Relaxed surfaces of Y4As3Se (I4/mmm)

Miller indices refer to the conventional cell with roughly a = 5.8 Å, c = 11.6 Å. A slab's termination, or an adsorbate's site, needn't be the most stable one. Unless it was free, the lattice is the bulk crystal's, which may come from another functional.

A (001) slab (9 As, 3 Se and 12 Y atoms), relaxed in r2SCAN with the first 8 atoms held:
24
Lattice="5.8053 0 0 0 5.8053 0 0 0 29.866" pbc="T T F"
As 2.903 0 13.509
As 0 2.903 13.509
Y 2.903 2.903 13.454
Y 0 0 13.564
As 0 0 16.412
Y 2.903 0 16.412
Y 0 2.903 16.412
Se 2.903 2.903 16.412
As 2.903 0 7.649
As 0 2.903 7.649
Y 0 0 7.77
Y 2.903 2.903 7.817
Se 0 0 10.61
Y 2.903 0 10.609
Y 0 2.903 10.609
As 2.903 2.903 10.609
Y 0 0 19.258
As 2.903 0 19.3
As 0 2.903 19.3
Y 2.903 2.903 19.367
Y 2.903 0 22.058
Y 0 2.903 22.058
Se 0 0 22.306
As 2.903 2.903 22.355
